Relaxed point defects in CdMg4S5 (P63/mmc)

Each is one defect in a periodic cell, named by the atoms that it adds and removes. Nearby atoms may have rearranged, and its site needn't be the most stable one. Unless it was free, the lattice is the bulk crystal's, which may come from another functional.

One S vacancy (Cd18Mg72S89, charge -2, atomic moments summing to 1 μB), relaxed in r2SCAN+rVV10:
179
Lattice="11.0159 0 0 5.5079 9.54 0 0 0 31.027" pbc="T T T"
Cd 5.331 3.154 -0.002
Cd 14.575 6.226 0.002
Cd 7.324 6.348 0.009
Cd 11.358 2.306 1.283
S 11.01 8.465 1.64
S 3.608 2.091 1.734
S 7.312 2.097 1.701
S 12.807 5.24 1.736
S 5.482 5.268 1.709
S 14.656 8.435 1.703
S 9.147 5.348 1.761
S 7.38 8.407 1.758
Mg 5.497 3.126 3.143
Mg 9.171 3.211 3.11
Mg 14.648 6.347 3.142
Mg 11.025 6.376 3.135
Mg 5.541 9.486 3.105
Mg 9.21 9.513 3.134
Mg 12.838 9.516 3.118
Mg 7.346 6.345 3.179
Mg 1.951 3.234 3.274
S 5.528 1.038 4.748
S 9.217 1.059 4.69
S 7.353 4.225 4.742
S 5.514 7.404 4.742
S 12.86 7.42 4.749
S 1.867 1.048 4.765
S 3.704 4.238 4.772
S 11.037 4.243 4.766
S 9.207 7.415 4.768
Mg 5.535 3.157 6.221
Mg 9.206 3.165 6.195
Mg 7.362 6.349 6.22
Mg 3.683 6.362 6.221
Mg 11.026 6.35 6.218
Mg 5.529 9.535 6.194
Mg 9.194 9.521 6.217
Mg 12.877 9.533 6.199
Mg 1.838 3.158 6.254
S 3.682 2.1 7.797
S 7.358 2.1 7.774
S 11.022 2.1 7.79
S 5.519 5.284 7.786
S 9.184 5.277 7.793
S 12.859 5.282 7.795
S 7.347 8.459 7.791
S 11.027 8.463 7.794
S 14.699 8.466 7.777
Mg 1.845 3.164 9.288
Mg 5.516 3.163 9.276
Mg 9.186 3.161 9.27
Mg 3.679 6.339 9.276
Mg 7.351 6.341 9.274
Mg 11.02 6.343 9.275
Mg 5.517 9.519 9.269
Mg 9.186 9.515 9.274
Mg 12.856 9.52 9.268
S 1.845 1.046 10.825
S 5.514 1.047 10.823
S 9.186 1.042 10.82
S 3.682 4.224 10.831
S 7.352 4.225 10.824
S 11.021 4.226 10.826
S 5.512 7.405 10.822
S 9.186 7.403 10.828
S 12.862 7.407 10.825
Mg 1.837 3.165 12.34
Mg 5.513 3.163 12.337
Mg 9.182 3.161 12.333
Mg 3.674 6.345 12.337
Mg 7.345 6.345 12.335
Mg 11.02 6.346 12.335
Mg 5.511 9.526 12.333
Mg 9.184 9.524 12.335
Mg 12.854 9.526 12.333
S 3.674 2.109 13.833
S 7.347 2.109 13.833
S 11.018 2.109 13.833
S 5.51 5.289 13.833
S 9.182 5.288 13.83
S 12.854 5.29 13.834
S 7.345 8.47 13.832
S 11.018 8.47 13.832
S 14.69 8.471 13.83
Cd 0.013 0.008 15.51
Cd 3.683 0.007 15.511
Cd 7.355 0.008 15.509
Cd 1.848 3.188 15.514
Cd 5.52 3.188 15.511
Cd 9.192 3.188 15.51
Cd 3.685 6.368 15.51
Cd 7.356 6.368 15.509
Cd 11.027 6.368 15.51
S 1.86 1.087 17.183
S 5.529 1.087 17.178
S 9.202 1.085 17.18
S 3.694 4.265 17.182
S 7.367 4.266 17.179
S 11.039 4.267 17.182
S 5.529 7.447 17.178
S 9.202 7.445 17.179
S 12.876 7.446 17.178
Mg 0.022 0.032 18.685
Mg 3.696 0.032 18.686
Mg 7.364 0.032 18.683
Mg 1.857 3.213 18.693
Mg 5.531 3.211 18.686
Mg 9.203 3.21 18.685
Mg 3.694 6.392 18.685
Mg 7.364 6.392 18.683
Mg 11.041 6.392 18.686
S 3.69 2.153 20.188
S 7.364 2.151 20.184
S 11.036 2.15 20.192
S 5.525 5.331 20.183
S 9.2 5.333 20.182
S 12.873 5.332 20.191
S 7.365 8.513 20.185
S 11.036 8.51 20.185
S 14.705 8.512 20.182
Mg 0.023 0.033 21.744
Mg 3.693 0.037 21.745
Mg 7.364 0.035 21.739
Mg 5.528 3.216 21.744
Mg 9.202 3.221 21.744
Mg 3.694 6.397 21.745
Mg 7.367 6.396 21.74
Mg 11.035 6.394 21.745
Mg 1.86 3.218 21.765
S 1.855 1.097 23.229
S 5.531 1.091 23.222
S 9.198 1.097 23.219
S 3.696 4.279 23.225
S 7.361 4.274 23.212
S 11.039 4.275 23.23
S 5.529 7.453 23.213
S 9.206 7.46 23.218
S 12.867 7.458 23.221
Mg 3.682 0.044 24.799
Mg 7.363 0.031 24.791
Mg 11.024 0.032 24.797
Mg 5.514 3.209 24.802
Mg 9.195 3.206 24.798
Mg 7.356 6.388 24.789
Mg 11.038 6.379 24.801
Mg 14.698 6.384 24.801
Mg 1.853 3.211 24.86
S 9.171 5.336 26.249
S 7.354 8.485 26.247
S 11.023 2.143 26.253
S 3.694 2.15 26.27
S 7.337 2.156 26.254
S 5.533 5.334 26.257
S 12.873 5.335 26.268
S 11.019 8.501 26.282
S 14.698 8.484 26.255
Mg 0.028 0.022 27.837
Mg 7.325 0.007 27.826
Mg 9.199 3.219 27.836
Mg 3.662 0.018 27.852
Mg 5.506 3.221 27.861
Mg 3.692 6.36 27.862
Mg 7.358 6.385 27.867
Mg 11.012 6.373 27.852
Mg 12.863 3.205 28.05
S 1.868 1.033 29.207
S 9.117 1.038 29.171
S 10.994 4.311 29.203
S 5.507 1.077 29.325
S 3.707 4.273 29.281
S 7.336 4.251 29.336
S 5.503 7.421 29.332
S 9.178 7.433 29.343
S 12.856 7.432 29.325
Cd 9.169 3.167 30.925
Cd 16.489 9.53 30.925
Cd 7.355 0.013 30.983
Cd 3.541 0.075 30.999
Cd 11.021 6.221 31.005

One S vacancy (Cd18Mg72S89, charge +1, atomic moments summing to 0.4 μB), relaxed in r2SCAN+rVV10:
179
Lattice="11.0159 0 0 5.5079 9.54 0 0 0 31.027" pbc="T T T"
Cd 11.014 0.088 0.003
Cd 9.259 3.132 0.006
Cd 12.75 3.122 0.022
S 3.624 2.118 1.672
S 7.384 2.121 1.669
S 5.501 5.295 1.705
S 9.189 5.258 1.68
S 12.827 5.26 1.674
S 7.312 8.508 1.679
S 11.012 8.477 1.657
S 14.71 8.512 1.671
Mg 5.502 3.184 3.18
Mg 1.967 3.256 3.248
Mg 3.673 6.351 3.18
Mg 7.333 6.352 3.178
Mg 11.009 6.364 3.158
Mg 9.179 9.531 3.156
Mg 12.843 9.534 3.157
Mg 9.035 3.259 3.251
Mg 5.504 9.373 3.252
S 1.8 1.074 4.624
S 9.205 1.073 4.629
S 11.01 4.2 4.623
S 5.504 1.066 4.679
S 3.686 4.248 4.734
S 7.318 4.25 4.736
S 5.504 7.391 4.737
S 9.166 7.413 4.683
S 12.857 7.415 4.68
Mg 11.007 6.361 6.227
Mg 9.178 9.53 6.228
Mg 12.836 9.531 6.229
Mg 11.007 0.008 6.26
Mg 5.499 3.163 6.262
Mg 9.184 3.163 6.258
Mg 12.83 3.165 6.257
Mg 7.344 6.358 6.263
Mg 14.671 6.358 6.262
S 3.655 2.106 7.735
S 7.34 2.106 7.737
S 11.006 2.112 7.748
S 9.178 5.288 7.734
S 12.833 5.289 7.734
S 7.336 8.48 7.735
S 11.006 8.472 7.735
S 14.674 8.481 7.736
S 5.497 5.29 7.765
Mg 5.501 3.178 9.303
Mg 9.171 3.175 9.304
Mg 12.846 3.175 9.304
Mg 3.669 6.352 9.302
Mg 7.333 6.351 9.302
Mg 11.008 6.356 9.29
Mg 9.174 9.533 9.291
Mg 12.843 9.534 9.291
Mg 16.516 9.532 9.304
S 1.83 1.054 10.798
S 5.502 1.057 10.792
S 9.173 1.055 10.798
S 3.663 4.233 10.799
S 7.341 4.234 10.8
S 11.009 4.236 10.798
S 5.502 7.419 10.8
S 9.171 7.414 10.792
S 12.848 7.414 10.791
Mg 11.006 6.353 12.347
Mg 9.171 9.531 12.347
Mg 12.841 9.531 12.347
Mg 5.498 3.171 12.353
Mg 9.171 3.171 12.354
Mg 12.84 3.171 12.353
Mg 7.334 6.351 12.353
Mg 14.678 6.352 12.352
Mg 16.513 9.534 12.353
S 3.662 2.111 13.823
S 7.333 2.11 13.824
S 11.006 2.112 13.827
S 5.497 5.291 13.825
S 9.171 5.292 13.824
S 12.841 5.292 13.823
S 7.335 8.472 13.823
S 11.006 8.472 13.82
S 14.676 8.471 13.823
Cd 3.674 0 15.515
Cd 7.343 -0.001 15.515
Cd 1.837 3.181 15.518
Cd 5.508 3.181 15.517
Cd 9.179 3.181 15.518
Cd 3.672 6.36 15.517
Cd 7.343 6.36 15.517
Cd 11.016 6.362 15.515
Cd 5.508 9.539 15.517
S 1.846 1.068 17.194
S 5.517 1.069 17.194
S 9.188 1.067 17.194
S 3.681 4.249 17.195
S 7.352 4.248 17.195
S 11.025 4.25 17.194
S 5.517 7.428 17.195
S 9.188 7.428 17.193
S 12.863 7.428 17.194
Mg 0.008 0.009 18.685
Mg 3.681 0.007 18.684
Mg 7.351 0.007 18.684
Mg 1.844 3.187 18.685
Mg 5.516 3.188 18.686
Mg 9.189 3.187 18.684
Mg 3.68 6.367 18.686
Mg 7.352 6.367 18.686
Mg 11.024 6.369 18.683
S 3.676 2.124 20.22
S 7.349 2.124 20.219
S 11.021 2.125 20.22
S 5.513 5.305 20.221
S 9.185 5.305 20.219
S 12.856 5.305 20.219
S 7.349 8.485 20.219
S 11.021 8.485 20.219
S 14.692 8.485 20.219
Mg 0.006 0.005 21.736
Mg 3.678 0.005 21.733
Mg 7.35 0.006 21.733
Mg 1.842 3.188 21.737
Mg 5.515 3.187 21.738
Mg 9.185 3.187 21.735
Mg 3.679 6.366 21.738
Mg 7.35 6.366 21.737
Mg 11.022 6.367 21.733
S 1.844 1.068 23.272
S 5.516 1.069 23.271
S 9.188 1.069 23.272
S 3.68 4.248 23.276
S 7.353 4.248 23.276
S 11.023 4.249 23.273
S 5.517 7.428 23.276
S 9.188 7.427 23.272
S 12.861 7.428 23.271
Mg 0.004 0.009 24.785
Mg 3.675 0.008 24.778
Mg 7.353 0.008 24.777
Mg 1.839 3.185 24.787
Mg 5.513 3.183 24.789
Mg 9.188 3.184 24.786
Mg 7.352 6.367 24.79
Mg 11.022 6.363 24.779
Mg 14.691 6.367 24.789
S 3.67 2.121 26.333
S 7.349 2.122 26.331
S 11.02 2.124 26.331
S 5.509 5.302 26.335
S 9.187 5.301 26.333
S 12.85 5.301 26.333
S 7.347 8.487 26.33
S 11.019 8.485 26.32
S 14.69 8.485 26.331
Mg 7.338 -0.001 27.825
Mg 1.845 3.188 27.844
Mg 9.178 3.187 27.839
Mg 7.341 6.36 27.849
Mg 11.021 6.38 27.828
Mg 5.512 9.538 27.837
Mg 9.196 9.538 27.827
Mg 5.51 3.195 27.851
Mg 3.684 6.357 27.851
S 9.186 1.064 29.345
S 1.842 1.061 29.351
S 5.515 1.066 29.356
S 3.658 4.234 29.377
S 7.366 4.238 29.375
S 11.018 4.249 29.351
S 5.514 7.443 29.375
S 9.187 7.427 29.357
S 12.859 7.428 29.357
Cd 5.504 3.191 31.011
Cd 3.679 6.351 31.011
Cd 7.333 6.354 31.011
Cd 11.016 6.369 30.993
Cd 9.187 9.536 30.992
Cd 12.845 9.537 30.987

One S vacancy (Cd18Mg72S89, charge -1, atomic moments summing to 0.5 μB), relaxed in r2SCAN+rVV10:
179
Lattice="11.0159 0 0 5.5079 9.54 0 0 0 31.027" pbc="T T T"
Cd 9.193 3.143 0.043
Cd 7.315 6.344 -0.002
Cd 10.961 0.007 0.061
Cd 11.894 2.6 0.604
S 10.993 8.455 1.643
S 3.576 2.088 1.696
S 7.281 2.083 1.695
S 12.789 5.218 1.705
S 5.468 5.259 1.721
S 14.618 8.4 1.71
S 9.134 5.342 1.758
S 7.377 8.385 1.763
Mg 5.464 3.133 3.149
Mg 9.058 3.237 3.132
Mg 11 6.359 3.133
Mg 5.507 9.371 3.123
Mg 9.184 9.499 3.133
Mg 12.812 9.501 3.128
Mg 1.956 3.237 3.25
Mg 7.325 6.325 3.186
Mg 14.637 6.309 3.155
S 9.213 1.058 4.613
S 5.495 1.032 4.72
S 1.794 1.052 4.658
S 7.318 4.214 4.739
S 11.005 4.179 4.659
S 5.491 7.38 4.739
S 12.835 7.395 4.725
S 3.681 4.225 4.762
S 9.184 7.402 4.754
Mg 5.509 3.143 6.235
Mg 9.179 3.146 6.199
Mg 12.828 3.145 6.238
Mg 7.342 6.338 6.233
Mg 11.003 6.334 6.211
Mg 14.674 6.348 6.235
Mg 5.498 9.524 6.197
Mg 9.168 9.512 6.209
Mg 12.847 9.517 6.199
S 7.344 2.088 7.749
S 14.678 8.465 7.749
S 3.656 2.09 7.758
S 11.004 2.093 7.751
S 5.5 5.274 7.776
S 9.175 5.267 7.758
S 12.835 5.271 7.759
S 7.332 8.46 7.758
S 11.008 8.457 7.768
Mg 1.832 3.16 9.285
Mg 5.501 3.16 9.281
Mg 9.174 3.16 9.274
Mg 3.667 6.337 9.281
Mg 7.338 6.338 9.281
Mg 11.009 6.34 9.274
Mg 5.503 9.516 9.273
Mg 9.175 9.517 9.274
Mg 12.843 9.516 9.27
S 1.833 1.045 10.809
S 5.507 1.047 10.806
S 9.179 1.044 10.805
S 3.669 4.223 10.81
S 7.343 4.222 10.808
S 11.015 4.222 10.81
S 5.505 7.405 10.808
S 9.177 7.403 10.807
S 12.854 7.403 10.806
Mg 1.834 3.166 12.342
Mg 5.505 3.164 12.34
Mg 9.177 3.165 12.337
Mg 3.668 6.346 12.34
Mg 7.342 6.346 12.339
Mg 11.014 6.346 12.336
Mg 5.505 9.526 12.337
Mg 9.178 9.526 12.336
Mg 12.85 9.526 12.335
S 3.67 2.109 13.828
S 7.344 2.11 13.826
S 11.015 2.111 13.825
S 5.507 5.29 13.826
S 9.18 5.29 13.824
S 12.849 5.29 13.828
S 7.344 8.47 13.824
S 11.014 8.47 13.824
S 14.687 8.471 13.826
Cd 0.015 0.009 15.513
Cd 3.683 0.007 15.513
Cd 7.355 0.008 15.512
Cd 1.848 3.187 15.517
Cd 5.52 3.188 15.514
Cd 9.194 3.19 15.514
Cd 3.685 6.369 15.514
Cd 7.358 6.37 15.513
Cd 11.026 6.369 15.513
S 1.86 1.085 17.185
S 5.531 1.085 17.18
S 9.204 1.084 17.181
S 3.695 4.265 17.182
S 7.368 4.265 17.181
S 11.041 4.265 17.184
S 5.532 7.445 17.181
S 9.204 7.445 17.181
S 12.876 7.444 17.179
Mg 0.024 0.031 18.692
Mg 3.697 0.029 18.689
Mg 7.369 0.029 18.687
Mg 1.86 3.209 18.694
Mg 5.532 3.209 18.688
Mg 9.206 3.208 18.69
Mg 3.695 6.39 18.689
Mg 7.369 6.39 18.688
Mg 11.04 6.39 18.688
S 3.695 2.151 20.199
S 7.367 2.15 20.196
S 11.039 2.151 20.205
S 5.531 5.331 20.194
S 9.204 5.33 20.199
S 12.874 5.33 20.2
S 7.367 8.51 20.199
S 11.038 8.509 20.197
S 14.711 8.51 20.199
Mg 3.697 0.037 21.749
Mg 7.37 0.036 21.745
Mg 5.534 3.218 21.748
Mg 3.701 6.393 21.749
Mg 7.369 6.394 21.748
Mg 11.042 6.394 21.75
Mg 0.027 0.036 21.755
Mg 1.865 3.217 21.763
Mg 9.206 3.216 21.753
S 5.538 1.095 23.241
S 9.207 1.097 23.246
S 3.702 4.278 23.243
S 7.374 4.275 23.237
S 5.536 7.461 23.24
S 9.209 7.461 23.244
S 12.879 7.461 23.241
S 1.862 1.099 23.251
S 11.044 4.274 23.251
Mg 3.695 0.044 24.805
Mg 7.372 0.036 24.801
Mg 11.036 0.044 24.821
Mg 1.861 3.215 24.847
Mg 5.532 3.214 24.802
Mg 9.208 3.209 24.817
Mg 3.695 6.395 24.803
Mg 7.371 6.396 24.801
Mg 11.047 6.39 24.803
S 3.707 2.157 26.294
S 7.356 2.161 26.299
S 11.04 2.155 26.308
S 5.548 5.341 26.285
S 9.191 5.335 26.294
S 12.884 5.34 26.291
S 7.363 8.506 26.299
S 11.036 8.512 26.305
S 14.714 8.5 26.299
Mg 3.676 0.042 27.85
Mg 7.365 0.03 27.841
Mg 11.036 6.379 27.846
Mg 0.043 0.037 27.895
Mg 5.53 3.237 27.862
Mg 9.214 3.226 27.885
Mg 3.717 6.376 27.863
Mg 7.355 6.384 27.874
Mg 1.877 3.226 27.982
S 1.878 1.094 29.285
S 5.516 1.079 29.335
S 9.165 1.068 29.282
S 3.714 4.278 29.285
S 11.041 4.298 29.266
S 9.186 7.44 29.341
S 12.863 7.439 29.336
S 7.362 4.248 29.373
S 5.513 7.447 29.371
Cd 3.586 0.021 30.986
Cd 5.361 3.171 31.002
Cd 14.6 6.239 31.008
Cd 11.001 6.28 30.989
Cd 12.845 9.538 30.976

One Cd vacancy (Cd17Mg72S90, charge -1, atomic moments summing to 0.7 μB), relaxed in r2SCAN+rVV10:
179
Lattice="11.0159 0 0 5.5079 9.54 0 0 0 31.027" pbc="T T T"
Cd 3.559 -0.001 0.002
Cd 9.237 3.081 -0.001
Cd 12.792 3.083 0.003
Cd 5.508 3.182 0.009
Cd 7.285 6.46 -0.002
S 3.67 2.121 1.695
S 7.333 2.118 1.693
S 11.009 2.151 1.72
S 5.499 5.292 1.696
S 9.167 5.294 1.656
S 12.85 5.29 1.654
S 7.37 8.459 1.718
S 11.006 8.482 1.656
S 14.643 8.455 1.717
Mg -0.001 0 2.963
Mg 5.511 3.184 3.175
Mg 9.213 3.192 3.161
Mg 12.821 3.19 3.165
Mg 7.368 6.389 3.161
Mg 11.019 6.363 3.157
Mg 14.668 6.383 3.164
Mg 9.168 9.517 3.165
Mg 12.86 9.52 3.165
S 1.841 1.069 4.71
S 5.509 1.059 4.712
S 9.184 1.064 4.703
S 3.672 4.248 4.711
S 7.353 4.251 4.71
S 11.016 4.262 4.735
S 5.508 7.425 4.702
S 9.199 7.416 4.735
S 12.841 7.42 4.736
Mg 0 0.001 6.156
Mg 3.666 0.006 6.216
Mg 7.347 0.01 6.216
Mg 1.837 3.177 6.216
Mg 5.507 3.18 6.22
Mg 9.176 3.172 6.215
Mg 3.678 6.361 6.216
Mg 7.335 6.365 6.215
Mg 11.015 6.36 6.231
S 3.663 2.116 7.762
S 7.337 2.119 7.763
S 11.012 2.114 7.755
S 5.503 5.293 7.762
S 9.17 5.295 7.77
S 12.847 5.296 7.772
S 7.337 8.479 7.756
S 11.01 8.476 7.772
S 14.68 8.476 7.753
Mg 5.499 3.173 9.277
Mg 9.177 3.177 9.273
Mg 12.844 3.179 9.275
Mg 7.34 6.359 9.273
Mg 11.009 6.354 9.28
Mg 14.679 6.357 9.272
Mg 9.175 9.534 9.274
Mg 12.845 9.534 9.272
Mg 16.515 9.533 9.253
S 1.829 1.056 10.807
S 5.506 1.057 10.816
S 9.175 1.057 10.806
S 3.672 4.239 10.813
S 7.335 4.236 10.812
S 11.009 4.234 10.818
S 5.501 7.415 10.809
S 9.175 7.418 10.815
S 12.849 7.42 10.813
Mg 1.832 3.175 12.335
Mg 5.498 3.173 12.34
Mg 9.168 3.172 12.336
Mg 7.336 6.353 12.336
Mg 11.01 6.355 12.338
Mg 14.676 6.352 12.338
Mg 9.172 9.535 12.336
Mg 12.844 9.534 12.338
Mg 16.514 9.533 12.329
S 3.659 2.109 13.833
S 7.335 2.112 13.835
S 11.008 2.113 13.83
S 5.5 5.295 13.833
S 9.172 5.292 13.833
S 12.838 5.29 13.835
S 7.332 8.473 13.832
S 11.004 8.473 13.832
S 14.681 8.472 13.832
Cd 3.674 0.002 15.513
Cd 11.014 0.001 15.513
Cd 1.839 3.181 15.513
Cd 5.503 3.179 15.512
Cd 9.18 3.179 15.513
Cd 7.344 6.361 15.513
Cd 11.017 6.363 15.513
Cd 14.685 6.359 15.513
Cd 12.85 9.538 15.513
S 1.842 1.066 17.191
S 5.52 1.069 17.192
S 9.188 1.068 17.193
S 7.351 4.247 17.189
S 11.024 4.247 17.191
S 3.683 4.251 17.191
S 5.516 7.429 17.195
S 9.185 7.429 17.191
S 12.864 7.43 17.19
Mg 0.008 0.01 18.696
Mg 3.679 0.008 18.687
Mg 7.351 0.004 18.689
Mg 1.846 3.187 18.687
Mg 5.513 3.188 18.687
Mg 9.187 3.188 18.689
Mg 7.354 6.366 18.689
Mg 11.025 6.37 18.684
Mg 14.69 6.366 18.689
S 3.675 2.122 20.211
S 7.346 2.122 20.21
S 11.021 2.128 20.217
S 5.511 5.308 20.208
S 9.189 5.305 20.212
S 12.85 5.301 20.212
S 7.347 8.483 20.219
S 11.016 8.485 20.21
S 14.695 8.484 20.216
Mg 7.349 0.005 21.75
Mg 5.511 3.188 21.744
Mg 11.021 6.369 21.747
Mg 0.004 0.009 21.771
Mg 3.677 0.008 21.753
Mg 1.845 3.182 21.752
Mg 9.182 3.183 21.751
Mg 3.678 6.363 21.75
Mg 7.347 6.362 21.751
S 1.841 1.063 23.27
S 5.516 1.064 23.251
S 9.182 1.064 23.27
S 3.673 4.248 23.254
S 7.351 4.244 23.253
S 11.021 4.248 23.26
S 5.514 7.428 23.267
S 9.184 7.424 23.263
S 12.857 7.423 23.261
Mg 5.507 3.181 24.793
Mg 9.188 3.18 24.809
Mg 12.842 3.177 24.808
Mg 7.344 6.365 24.809
Mg 11.015 6.36 24.804
Mg 14.685 6.369 24.808
Mg 9.175 9.536 24.807
Mg 12.855 9.532 24.808
Mg 11.014 -0.001 24.868
S 3.682 2.125 26.289
S 7.325 2.123 26.286
S 11.009 2.115 26.322
S 5.502 5.278 26.289
S 9.17 5.294 26.316
S 12.853 5.291 26.311
S 7.34 8.474 26.319
S 11.009 8.481 26.313
S 14.682 8.475 26.317
Mg 11.013 6.356 27.848
Mg 3.659 0.022 27.858
Mg 7.351 0.024 27.858
Mg 1.851 3.157 27.859
Mg 5.506 3.177 27.867
Mg 9.152 3.154 27.862
Mg 7.306 6.348 27.863
Mg 3.699 6.353 27.859
Mg 0.002 0 28.06
S 1.879 1.086 29.311
S 9.151 1.082 29.306
S 11.021 4.25 29.329
S 5.511 7.389 29.306
S 9.191 7.423 29.33
S 12.851 7.422 29.331
S 5.514 1.057 29.369
S 7.354 4.248 29.37
S 3.672 4.25 29.369
Cd 7.455 0.001 31.023
Cd 11.014 6.359 31.016
Cd 3.728 6.459 31.023

One interstitial S atom (Cd18Mg72S91, charge -2), loosely relaxed in r2SCAN+rVV10:
181
Lattice="11.0159 0 0 5.5079 9.54 0 0 0 31.027" pbc="T T T"
Cd 7.344 0.041 0.027
Cd 3.701 6.34 0.026
Cd 10.998 6.349 0.022
Cd 5.444 3.145 0.111
Cd 9.25 3.144 0.107
Cd 7.346 6.447 0.106
S 1.849 1.079 0.702
S 7.338 2.125 1.723
S 5.508 5.292 1.724
S 9.177 5.297 1.723
S 12.845 5.259 1.654
S 10.995 8.481 1.655
S 14.667 8.463 1.658
S 10.704 2.23 2.058
S 3.962 2.263 2.058
S 7.304 8.161 2.059
Mg 3.598 0.014 3.083
Mg 1.818 3.065 3.051
Mg 5.515 9.536 3.125
Mg 7.325 0.021 3.205
Mg 3.677 6.321 3.204
Mg 10.998 6.336 3.198
Mg 5.619 3.244 3.338
Mg 9.062 3.246 3.331
Mg 7.342 6.225 3.328
S 12.844 7.41 4.711
S 5.546 1.034 4.845
S 9.135 1.027 4.849
S 1.831 1.053 4.773
S 3.673 4.276 4.841
S 11.01 4.274 4.831
S 5.461 7.395 4.845
S 9.213 7.396 4.832
S 7.343 4.239 4.865
Mg 12.85 3.183 6.206
Mg 9.186 9.533 6.216
Mg 16.511 9.531 6.229
Mg 9.22 3.149 6.311
Mg 5.462 3.15 6.314
Mg 7.339 6.407 6.31
Mg 11.016 6.355 6.261
Mg 14.676 6.354 6.267
Mg 12.845 9.524 6.27
S 3.662 2.109 7.831
S 11.011 2.109 7.831
S 12.844 5.297 7.838
S 7.336 8.476 7.831
S 11.013 8.467 7.84
S 14.671 8.466 7.847
S 7.337 2.119 7.862
S 5.507 5.289 7.862
S 9.167 5.289 7.856
Mg 5.507 3.176 9.325
Mg 9.168 3.176 9.324
Mg 12.847 3.175 9.29
Mg 7.338 6.347 9.324
Mg 11.011 6.353 9.304
Mg 14.679 6.352 9.307
Mg 9.177 9.533 9.293
Mg 12.844 9.532 9.308
Mg 16.513 9.531 9.297
S 1.832 1.055 10.854
S 5.502 1.055 10.863
S 9.18 1.054 10.863
S 3.666 4.233 10.861
S 7.34 4.236 10.882
S 11.016 4.233 10.86
S 5.505 7.42 10.863
S 9.176 7.42 10.861
S 12.847 7.415 10.868
Mg 1.83 3.17 12.346
Mg 5.505 9.536 12.349
Mg 9.17 9.536 12.347
Mg 5.5 3.173 12.359
Mg 9.175 3.173 12.358
Mg 7.338 6.356 12.358
Mg 11.009 6.353 12.351
Mg 14.682 6.354 12.352
Mg 12.846 9.534 12.353
S 3.664 2.112 13.852
S 7.336 2.111 13.858
S 11.008 2.113 13.852
S 5.499 5.293 13.858
S 9.173 5.293 13.857
S 12.844 5.29 13.851
S 7.336 8.472 13.852
S 11.006 8.474 13.852
S 14.682 8.473 13.853
Cd 0 0 15.51
Cd 3.673 0 15.509
Cd 1.836 3.18 15.508
Cd 5.507 3.179 15.514
Cd 9.181 3.179 15.514
Cd 7.344 6.361 15.514
Cd 11.018 6.361 15.51
Cd 14.686 6.36 15.511
Cd 12.852 9.538 15.512
S 1.846 1.068 17.184
S 5.517 1.066 17.187
S 9.189 1.067 17.186
S 3.68 4.248 17.186
S 7.354 4.248 17.186
S 11.026 4.249 17.185
S 5.516 7.428 17.186
S 9.19 7.428 17.185
S 12.861 7.428 17.184
Mg 0.009 0.007 18.665
Mg 3.679 0.007 18.665
Mg 7.352 0.009 18.67
Mg 1.843 3.186 18.665
Mg 5.518 3.188 18.671
Mg 9.187 3.188 18.671
Mg 3.682 6.366 18.67
Mg 7.353 6.366 18.671
Mg 11.021 6.366 18.67
S 3.679 2.126 20.174
S 7.35 2.129 20.18
S 11.019 2.125 20.176
S 5.518 5.304 20.18
S 9.182 5.302 20.181
S 12.856 5.307 20.174
S 7.348 8.483 20.176
S 11.023 8.483 20.174
S 14.692 8.484 20.175
Mg 3.687 0.004 21.703
Mg 7.351 0.002 21.717
Mg 11.017 0.004 21.705
Mg 1.844 3.195 21.702
Mg 5.511 3.185 21.717
Mg 9.193 3.184 21.718
Mg 7.352 6.373 21.718
Mg 11.029 6.371 21.717
Mg 14.69 6.37 21.717
S 1.847 1.07 23.169
S 5.53 1.061 23.192
S 9.176 1.059 23.193
S 7.354 4.249 23.219
S 3.68 4.264 23.191
S 11.027 4.266 23.19
S 5.503 7.423 23.193
S 9.204 7.423 23.191
S 12.863 7.43 23.22
Mg 0.02 0.014 24.729
Mg 3.665 0.013 24.727
Mg 1.841 3.173 24.724
Mg 7.35 0.02 24.769
Mg 5.528 3.196 24.764
Mg 9.173 3.196 24.764
Mg 3.69 6.361 24.769
Mg 7.351 6.351 24.764
Mg 11.013 6.362 24.767
S 3.74 2.163 26.132
S 10.958 2.162 26.133
S 7.348 8.415 26.134
S 12.86 5.315 26.248
S 7.352 2.13 26.275
S 5.517 5.308 26.275
S 9.185 5.307 26.269
S 11.03 8.486 26.25
S 14.69 8.486 26.255
Mg 3.696 0.005 27.708
Mg 11.012 0.003 27.721
Mg 12.862 3.204 27.698
Mg 7.359 0 27.847
Mg 11.04 6.382 27.842
Mg 14.691 6.383 27.845
Mg 5.546 3.207 27.855
Mg 9.169 3.206 27.855
Mg 7.357 6.351 27.857
S 1.848 1.074 28.701
S 5.544 1.091 29.278
S 9.172 1.09 29.286
S 3.712 4.266 29.273
S 11.004 4.269 29.267
S 5.523 7.408 29.287
S 9.194 7.408 29.273
S 12.866 7.433 29.32
S 7.358 4.255 29.385
Cd 12.86 3.289 30.794
Cd 9.282 9.501 30.821
Cd 16.425 9.491 30.862
